Relaxed surfaces of TiFe5 (F-43m)

Miller indices refer to the conventional cell with roughly a = 6.7 Å. A slab's termination, or an adsorbate's site, needn't be the most stable one. Unless it was free, the lattice is the bulk crystal's, which may come from another functional.

A (110) slab (25 Fe and 5 Ti atoms, net moment 59.7 μB), relaxed in r2SCAN with the first 12 atoms held:
30
Lattice="4.7643 0 0 0 6.7377 0 0 0 25.4225" pbc="T T F"
Ti 0 0 10.926
Fe 2.382 1.684 10.926
Fe 1.188 4.209 10.926
Fe 3.576 4.209 10.926
Fe 0 2.529 12.114
Fe 2.382 5.898 12.12
Fe 1.194 0.84 13.308
Fe 3.57 0.84 13.308
Ti 2.382 3.369 13.308
Fe 0 5.053 13.308
Fe 0 2.529 14.502
Fe 2.382 5.898 14.496
Fe 0 2.999 7.382
Fe 2.382 5.528 7.386
Fe 1.181 0.824 8.399
Fe 3.583 0.824 8.399
Ti 2.382 3.352 8.696
Fe 0 5.081 8.707
Fe 0 2.481 9.687
Fe 2.382 5.946 9.693
Ti 0 0.039 15.669
Fe 2.382 1.663 15.689
Fe 1.188 4.207 15.663
Fe 3.576 4.207 15.663
Fe 0 2.558 16.971
Fe 2.382 5.876 16.955
Fe 0 5.118 17.775
Ti 2.382 3.382 17.899
Fe 1.184 0.815 18.094
Fe 3.581 0.815 18.094

A (110) slab (50 Fe and 10 Ti atoms, net moment 119.5 μB), relaxed in r2SCAN with the first 16 atoms held:
60
Lattice="4.7643 0 0 0 13.4755 0 0 0 26.6164" pbc="T T F"
Fe 0 2.529 12.114
Fe 2.382 5.898 12.12
Fe 0 9.266 12.114
Fe 2.382 12.635 12.12
Fe 1.194 0.84 13.308
Fe 3.57 0.84 13.308
Ti 2.382 3.369 13.308
Fe 0 5.053 13.308
Fe 1.194 7.578 13.308
Fe 3.57 7.578 13.308
Ti 2.382 10.107 13.308
Fe 0 11.791 13.308
Fe 0 2.529 14.502
Fe 2.382 5.898 14.496
Fe 0 9.266 14.502
Fe 2.382 12.635 14.496
Fe 0 3.037 7.407
Fe 2.382 5.499 7.419
Fe 1.177 0.834 8.434
Fe 3.588 0.834 8.434
Fe 1.19 7.534 8.46
Fe 3.575 7.534 8.46
Ti 2.382 3.326 8.728
Fe 0 5.104 8.731
Ti 2.382 10.161 8.692
Fe 0 11.829 8.82
Fe 0 9.255 9.629
Fe 0 2.501 9.707
Fe 2.382 5.916 9.723
Fe 2.382 12.681 9.658
Fe 2.382 1.66 10.945
Ti 0 6.768 10.936
Fe 2.382 8.432 10.927
Fe 1.189 10.944 10.936
Fe 3.575 10.944 10.936
Ti 0 0.004 10.951
Fe 1.185 4.21 10.952
Fe 3.579 4.21 10.952
Ti 0 0.018 15.658
Fe 2.382 1.688 15.673
Fe 1.19 4.21 15.661
Fe 3.575 4.21 15.661
Ti 0 6.757 15.69
Fe 2.382 8.4 15.695
Fe 1.187 10.945 15.689
Fe 3.578 10.945 15.689
Fe 0 2.502 16.897
Fe 2.382 5.892 16.949
Fe 2.382 12.685 16.904
Fe 0 9.261 16.978
Fe 0 5.019 17.819
Ti 2.382 3.397 17.928
Ti 2.382 10.097 17.906
Fe 0 11.852 17.899
Fe 1.185 7.532 18.123
Fe 3.579 7.532 18.123
Fe 1.181 0.847 18.171
Fe 3.583 0.847 18.171
Fe 0 2.891 19.195
Fe 2.382 12.399 19.202

A (111) slab (15 Fe and 3 Ti atoms, net moment 36.1 μB), relaxed in r2SCAN with the first 6 atoms held:
18
Lattice="4.7643 0 0 -2.3821 4.126 0 0 0 24.9125" pbc="T T F"
Fe 0 0 11.24
Fe 2.382 1.375 11.723
Ti 0 2.751 12.213
Fe 1.188 0.686 13.672
Fe 3.576 0.686 13.672
Fe 2.382 2.754 13.672
Fe 2.382 1.375 7.656
Fe 0 2.751 7.69
Ti 0 0 8.399
Fe -1.185 2.067 9.775
Fe 1.185 2.067 9.775
Fe 0 4.119 9.775
Fe 0 2.751 15.115
Fe 0 0 15.625
Ti 2.382 1.375 16.092
Fe 0 1.395 17.538
Fe -1.174 3.428 17.538
Fe 1.174 3.428 17.538

A (311) slab (30 Fe and 6 Ti atoms, net moment 71.7 μB), relaxed in r2SCAN with the first 12 atoms held:
36
Lattice="4.7643 0 0 -2.3821 7.9007 0 0 0 26.1266" pbc="T T F"
Ti 2.382 0.718 11.413
Fe 1.188 3.231 11.669
Fe 3.576 3.231 11.669
Fe 2.382 7.181 11.664
Fe 0 5.746 11.921
Fe 0 1.44 12.682
Ti 2.382 5.028 13.445
Fe 0 3.59 13.695
Fe -1.188 7.541 13.7
Fe 1.188 7.541 13.7
Fe 2.382 2.155 13.952
Fe 0 5.749 14.714
Ti 0 0.029 7.533
Fe 0 6.201 7.522
Fe 1.174 2.68 7.553
Fe 3.59 2.68 7.553
Fe 2.382 5.039 8.142
Fe 2.382 0.732 8.466
Ti 0 4.31 9.478
Fe 2.382 2.841 9.608
Fe -1.18 6.837 9.611
Fe 1.18 6.837 9.611
Fe 0 1.452 9.907
Fe 2.382 5.04 10.679
Ti 0 1.424 15.43
Fe 1.202 3.962 15.743
Fe 3.562 3.962 15.743
Fe 0 7.89 15.758
Fe 2.382 6.474 15.98
Fe 2.382 2.148 16.745
Ti 0 5.746 17.449
Fe 0 2.837 17.744
Fe 1.15 0.375 17.798
Fe 3.615 0.375 17.798
Fe 2.382 4.289 17.849
Fe 2.382 6.413 18.745

A (331) slab (35 Fe and 7 Ti atoms, net moment 83.8 μB), relaxed in r2SCAN with the first 16 atoms held:
42
Lattice="4.7643 0 0 2.3821 10.3835 0 0 0 25.3293" pbc="T T F"
Fe 2.382 0.001 11.018
Fe 3.576 5.19 11.022
Fe 5.953 5.19 11.022
Fe 2.382 2.733 11.601
Fe 2.382 7.107 11.796
Ti 4.764 1.093 11.987
Fe 4.764 3.827 12.564
Fe 3.57 9.015 12.567
Fe 5.958 9.015 12.567
Fe 4.764 6.558 13.147
Fe 2.382 0.549 13.342
Ti 2.382 4.919 13.533
Fe 1.194 2.457 14.113
Fe 3.57 2.457 14.113
Fe 2.382 7.652 14.109
Fe 0 0 14.692
Ti 2.382 10.264 7.625
Fe 4.764 2.988 7.891
Fe 3.574 7.866 7.894
Fe 5.955 7.866 7.894
Fe 4.764 5.458 8.73
Fe 4.764 9.766 8.706
Ti 2.382 3.86 8.989
Fe 1.195 1.375 9.423
Fe 3.569 1.375 9.423
Fe 2.382 6.524 9.403
Fe 2.382 9.246 10.105
Fe 4.764 3.271 10.24
Ti 4.764 7.642 10.455
Fe 4.764 4.392 14.896
Ti 4.764 8.765 15.042
Fe 2.382 1.105 15.702
Fe 3.57 6.279 15.755
Fe 5.959 6.279 15.755
Fe 2.382 3.846 16.068
Ti 4.764 2.166 16.482
Fe 2.382 8.296 16.457
Fe 4.764 4.684 17.247
Fe 3.592 10.16 17.295
Fe 5.937 10.16 17.295
Fe 4.764 7.798 17.444
Fe 2.382 2.149 17.837

A (100) slab (40 Fe and 8 Ti atoms, net moment 96 μB), relaxed in r2SCAN:
48
Lattice="6.7377 0 0 0 6.7377 0 0 0 28.1755" pbc="T T F"
Fe 5.053 1.684 7.763
Fe 2.545 0.89 8.127
Fe 0.823 2.479 8.127
Fe 5.848 4.192 8.127
Fe 4.259 5.914 8.127
Ti 6.732 0.006 9.123
Ti 3.375 3.363 9.123
Fe 0.844 4.213 9.808
Fe 2.525 5.894 9.808
Fe 4.186 0.817 9.897
Fe 5.921 2.552 9.897
Fe 1.684 1.684 10.737
Fe 5.053 5.053 10.737
Fe 2.522 4.216 11.544
Fe 0.847 5.891 11.544
Fe 5.897 0.841 11.58
Fe 4.21 2.528 11.58
Ti 0.002 3.37 12.41
Ti 3.367 6.736 12.41
Fe 0.845 0.836 13.242
Fe 2.524 2.533 13.242
Fe 4.205 4.214 13.242
Fe 5.902 5.893 13.242
Fe 5.053 1.684 14.096
Fe 1.684 5.053 14.08
Fe 2.533 0.845 14.934
Fe 0.836 2.524 14.934
Fe 5.893 4.205 14.934
Fe 4.214 5.902 14.934
Ti 6.736 0.002 15.765
Ti 3.37 3.367 15.765
Fe 4.216 0.847 16.632
Fe 5.891 2.522 16.632
Fe 0.841 4.21 16.596
Fe 2.528 5.897 16.596
Fe 1.684 1.684 17.438
Fe 5.053 5.053 17.438
Fe 2.552 4.186 18.279
Fe 0.817 5.921 18.279
Fe 5.894 0.844 18.367
Fe 4.213 2.525 18.367
Ti 0.006 3.375 19.053
Ti 3.363 6.732 19.053
Fe 0.89 0.823 20.049
Fe 2.479 2.545 20.049
Fe 4.192 4.259 20.049
Fe 5.914 5.848 20.049
Fe 1.684 5.053 20.412

A (210) slab (70 Fe and 14 Ti atoms, net moment 168.2 μB), relaxed in r2SCAN:
84
Lattice="6.7377 0 0 0 15.066 0 0 0 25.2462" pbc="T T F"
Fe 2.566 1.205 7.724
Fe 5.13 2.239 7.724
Fe 3.819 4.706 7.816
Fe 5.929 8.73 7.758
Fe 0.398 12.324 7.805
Ti 0.019 0.045 8.289
Ti 3.449 7.537 8.318
Fe 2.542 13.906 8.347
Fe 0.929 2.733 8.392
Fe 5.906 6.386 8.361
Fe 4.358 10.29 8.397
Fe 1.68 5.301 9.105
Fe 5.037 12.841 9.08
Fe 4.189 0.323 9.159
Fe 5.899 4.158 9.178
Fe 0.82 7.839 9.198
Fe 2.509 11.674 9.158
Ti 3.361 2.983 9.696
Ti 6.736 10.519 9.69
Fe 2.562 9.412 9.903
Fe 0.863 13.179 9.938
Fe 5.929 1.897 9.998
Fe 4.221 5.646 9.955
Fe 1.71 0.75 10.38
Fe 5.09 8.27 10.399
Fe 0.853 3.398 10.733
Fe 4.199 10.918 10.704
Fe 2.546 7.166 10.772
Fe 5.904 14.687 10.76
Ti 0.009 6.023 11.143
Ti 3.382 13.567 11.123
Fe 4.218 1.13 11.491
Fe 2.554 4.903 11.53
Fe 0.87 8.671 11.483
Fe 5.924 12.427 11.501
Fe 5.067 3.767 11.87
Fe 1.706 11.3 11.864
Fe 4.236 6.401 12.247
Fe 5.91 10.16 12.248
Fe 0.859 13.935 12.228
Fe 2.532 2.63 12.259
Ti 0.01 1.507 12.623
Ti 3.392 9.04 12.623
Fe 2.532 0.383 12.987
Fe 0.859 4.145 13.018
Fe 5.91 7.919 12.998
Fe 4.236 11.678 12.999
Fe 1.706 6.78 13.382
Fe 5.067 14.312 13.376
Fe 5.924 5.652 13.745
Fe 2.554 13.176 13.716
Fe 4.218 1.883 13.755
Fe 0.87 9.408 13.763
Ti 3.382 4.512 14.123
Ti 0.009 12.056 14.103
Fe 5.904 3.392 14.486
Fe 4.199 7.161 14.542
Fe 2.546 10.913 14.475
Fe 0.853 14.681 14.513
Fe 5.09 9.809 14.847
Fe 1.71 2.263 14.866
Fe 5.929 1.116 15.248
Fe 0.863 4.9 15.308
Fe 2.562 8.667 15.344
Fe 4.221 12.433 15.291
Ti 3.361 0.03 15.55
Ti 6.736 7.56 15.556
Fe 0.82 10.24 16.048
Fe 4.189 2.69 16.088
Fe 2.509 6.405 16.088
Fe 1.68 12.779 16.142
Fe 5.899 13.921 16.068
Fe 5.037 5.238 16.166
Fe 4.358 7.79 16.849
Fe 0.929 0.281 16.854
Fe 2.542 4.173 16.9
Ti 3.449 10.542 16.928
Fe 5.906 11.693 16.886
Ti 0.019 2.968 16.957
Fe 0.398 5.755 17.441
Fe 3.819 13.373 17.431
Fe 5.13 0.774 17.522
Fe 2.566 1.808 17.523
Fe 5.929 9.349 17.489

A (211) slab (40 Fe and 8 Ti atoms, net moment 96.4 μB), relaxed in r2SCAN with the first 16 atoms held:
48
Lattice="4.7643 0 0 0 11.6701 0 0 0 25.7059" pbc="T T F"
Fe 0 0.973 11.479
Fe 2.382 2.43 11.476
Ti 0 3.89 11.479
Fe 0 8.27 11.479
Fe 1.194 6.32 12.169
Fe 3.57 6.32 12.169
Ti 2.382 0 12.855
Fe 2.382 4.38 12.855
Fe 2.382 8.753 12.855
Fe 0 10.21 12.851
Fe 1.188 2.43 13.544
Fe 3.576 2.43 13.544
Fe 0 0.49 14.23
Fe 0 4.863 14.23
Fe 2.382 6.32 14.227
Ti 0 7.78 14.23
Fe 0 2.319 7.262
Ti 2.382 3.943 7.575
Fe 2.382 1.074 7.678
Fe 1.209 6.523 8.006
Fe 3.556 6.523 8.006
Fe 2.382 10.056 8.549
Fe 0 4.451 8.613
Ti 0 11.652 8.814
Fe 0 8.721 8.974
Fe 1.177 2.475 9.42
Fe 3.587 2.475 9.42
Fe 2.382 0.476 10.077
Fe 2.382 4.895 10.139
Fe 0 6.316 10.065
Ti 2.382 7.796 10.167
Fe 1.198 10.201 10.763
Fe 3.566 10.201 10.763
Fe 1.203 10.211 14.924
Fe 3.562 10.211 14.924
Fe 2.382 0.965 15.592
Fe 0 2.433 15.633
Ti 2.382 3.908 15.608
Fe 2.382 8.253 15.611
Fe 1.145 6.338 16.316
Fe 3.619 6.338 16.316
Fe 0 8.741 16.716
Ti 0 11.619 16.905
Fe 0 4.366 17.052
Fe 2.382 10.145 17.054
Fe 1.202 2.335 17.662
Fe 3.563 2.335 17.662
Fe 2.382 0.385 18.305
